Relaxed structures from a DFT study of PH3 adsorbed on amorphous SiO2 with 4.1 OH per nm²

They can include metastable forms and reference structures, such as a clean host or a free molecule. Learned potentials proposed many of the starting structures, and made any amorphous part.

A slab (H15O60PSi29), relaxed in r2SCAN+rVV10 with the first 34 atoms held:
105
Lattice="12.0481 0 0 -0.1842 12.0409 0 0 0 28" pbc="T T F"
H 6.495 8.504 5
H 1.397 2.37 5.221
H 5.891 4.253 5.189
H 11.44 11.547 5.236
O 0.269 11.591 5.618
O 0.771 2.226 5.933
O 8.161 3.645 6.092
H 10.633 4.226 6.212
Si 6.606 3.958 6.436
Si 6.571 8.685 6.449
Si 0.771 0.764 6.654
O 7.192 10.182 6.744
H 2.94 4.14 6.884
Si 9.444 3.98 7.027
O 5.941 2.668 7.147
O 7.549 7.546 7.092
O 5.076 8.57 7.086
O 2.237 0.405 7.21
O 6.488 5.182 7.481
O 9.145 0.083 7.704
O 11.695 0.874 7.784
O 9.067 5.368 7.81
O 3.884 10.753 7.875
O 9.703 2.679 7.951
Si 7.654 6.183 7.968
Si 7.948 10.878 8
Si 3.326 0.06 8.346
Si 10.2 1.178 8.301
Si 4.285 9.267 8.312
O 8.806 9.659 8.647
O 2.967 8.441 8.835
O 6.863 11.426 9.101
O 5.329 9.28 9.562
O 2.308 11.819 9.685
Si 3.019 4.298 8.329
O 3.02 5.893 8.457
O 4.471 1.164 8.661
Si 5.368 2.514 8.669
O 4.385 3.746 8.989
O 1.808 3.6 9.154
O 7.319 6.42 9.535
Si 2.854 7.019 9.572
O 6.532 2.622 9.807
O 10.354 1.097 9.902
Si 9.194 9.471 10.215
O 1.411 6.777 10.276
O 11.73 3.28 10.549
O 10.68 9.997 10.499
O 4.135 7.029 10.578
Si 1.297 3.313 10.665
O 8.999 7.958 10.713
Si 7.107 11.492 10.705
O 9.045 3.18 10.782
Si 10.455 2.364 10.916
Si 4.961 8.403 10.912
O 7.969 0.861 11.032
Si 7.61 2.434 11.01
Si 7.654 7.081 10.966
Si 2.008 0.28 11.139
O 8.176 10.36 11.105
O 1.949 1.915 11.212
O 0.331 11.787 11.371
O 6.407 7.999 11.491
O 1.693 4.568 11.651
Si 1.176 6.121 11.746
O 5.863 11.329 11.726
O 3.965 9.261 11.847
Si 11.426 10.573 11.81
O 7.936 6.045 12.166
O 11.712 6.147 12.341
O 2.759 11.625 12.271
O 10.738 1.827 12.406
O 0.235 9.317 12.355
O 7.125 2.755 12.519
O 1.966 7.171 12.716
O 10.366 11.22 12.88
Si 3.367 10.277 12.957
Si 1.169 8.451 13.367
Si 5.95 11.28 13.379
Si 10.301 0.698 13.469
H 8 10.384 13.454
Si 8.243 6.45 13.726
O 9.698 7.196 13.741
O 8.745 0.94 13.805
H 1.676 2.205 13.835
Si 11.188 6.601 13.837
Si 7.381 1.855 13.875
O 2.28 9.498 13.883
O 7.13 10.261 13.853
O 4.569 10.68 13.937
O 6.226 0.73 13.955
H 7.015 8.31 14.141
O 7.105 7.374 14.373
O 0.143 7.761 14.417
H 2.936 3.674 14.641
O 8.378 5.096 14.618
O 11.251 0.938 14.762
P 1.599 3.238 14.79
O 11.103 5.317 14.825
H 11.849 4.681 14.853
H 9.297 4.928 14.896
H 7.569 3.7 15.067
O 7.308 2.764 15.181
H 11.081 0.43 15.557
H 1.844 2.415 15.912

A slab (H15O60PSi29), relaxed in r2SCAN+rVV10 with the first 34 atoms held:
105
Lattice="12.0481 0 0 -0.1842 12.0409 0 0 0 28" pbc="T T F"
H 6.495 8.504 5
H 1.397 2.37 5.221
H 5.891 4.253 5.189
H 11.44 11.547 5.236
O 0.269 11.591 5.618
O 0.771 2.226 5.933
O 8.161 3.645 6.092
H 10.633 4.226 6.212
Si 6.606 3.958 6.436
Si 6.571 8.685 6.449
Si 0.771 0.764 6.654
O 7.192 10.182 6.744
H 2.94 4.14 6.884
Si 9.444 3.98 7.027
O 5.941 2.668 7.147
O 7.549 7.546 7.092
O 5.076 8.57 7.086
O 2.237 0.405 7.21
O 6.488 5.182 7.481
O 9.145 0.083 7.704
O 11.695 0.874 7.784
O 9.067 5.368 7.81
O 3.884 10.753 7.875
O 9.703 2.679 7.951
Si 7.654 6.183 7.968
Si 7.948 10.878 8
Si 3.326 0.06 8.346
Si 10.2 1.178 8.301
Si 4.285 9.267 8.312
O 8.806 9.659 8.647
O 2.967 8.441 8.835
O 6.863 11.426 9.101
O 5.329 9.28 9.562
O 2.308 11.819 9.685
Si 3.019 4.297 8.329
O 3.02 5.893 8.456
O 4.471 1.164 8.661
Si 5.368 2.514 8.669
O 4.386 3.745 8.989
O 1.808 3.599 9.154
O 7.319 6.42 9.535
Si 2.854 7.019 9.571
O 6.533 2.622 9.807
O 10.354 1.097 9.902
Si 9.195 9.471 10.215
O 1.411 6.778 10.276
O 11.73 3.279 10.55
O 10.681 9.995 10.497
O 4.136 7.029 10.578
Si 1.298 3.313 10.665
O 8.999 7.958 10.713
Si 7.107 11.491 10.704
O 9.045 3.179 10.784
Si 10.455 2.363 10.917
Si 4.961 8.402 10.912
O 7.969 0.861 11.033
Si 7.61 2.434 11.01
Si 7.654 7.08 10.966
Si 2.008 0.279 11.139
O 8.178 10.36 11.104
O 1.949 1.915 11.213
O 0.331 11.786 11.371
O 6.407 7.999 11.492
O 1.694 4.568 11.651
Si 1.177 6.121 11.746
O 5.863 11.328 11.725
O 3.965 9.26 11.846
Si 11.427 10.572 11.808
O 7.936 6.044 12.166
O 11.712 6.147 12.341
O 2.759 11.625 12.271
O 10.739 1.825 12.407
O 0.235 9.316 12.355
O 7.124 2.755 12.519
O 1.966 7.171 12.716
O 10.364 11.218 12.877
Si 3.367 10.276 12.957
Si 1.17 8.451 13.367
H 7.997 10.375 13.441
Si 5.951 11.278 13.378
Si 10.301 0.695 13.468
Si 8.243 6.448 13.726
O 9.698 7.195 13.741
O 8.747 0.942 13.805
H 1.691 2.218 13.836
Si 11.188 6.601 13.837
Si 7.381 1.854 13.875
O 2.28 9.497 13.883
O 7.132 10.259 13.851
O 4.57 10.679 13.937
O 6.227 0.728 13.955
H 7.013 8.308 14.142
O 7.104 7.371 14.373
O 0.142 7.761 14.417
H 2.946 3.705 14.615
O 8.378 5.095 14.618
O 11.252 0.93 14.761
P 1.616 3.257 14.786
O 11.104 5.317 14.825
H 11.853 4.684 14.855
H 9.298 4.927 14.896
H 7.568 3.699 15.067
O 7.306 2.763 15.181
H 11.092 0.409 15.549
H 1.885 2.444 15.91
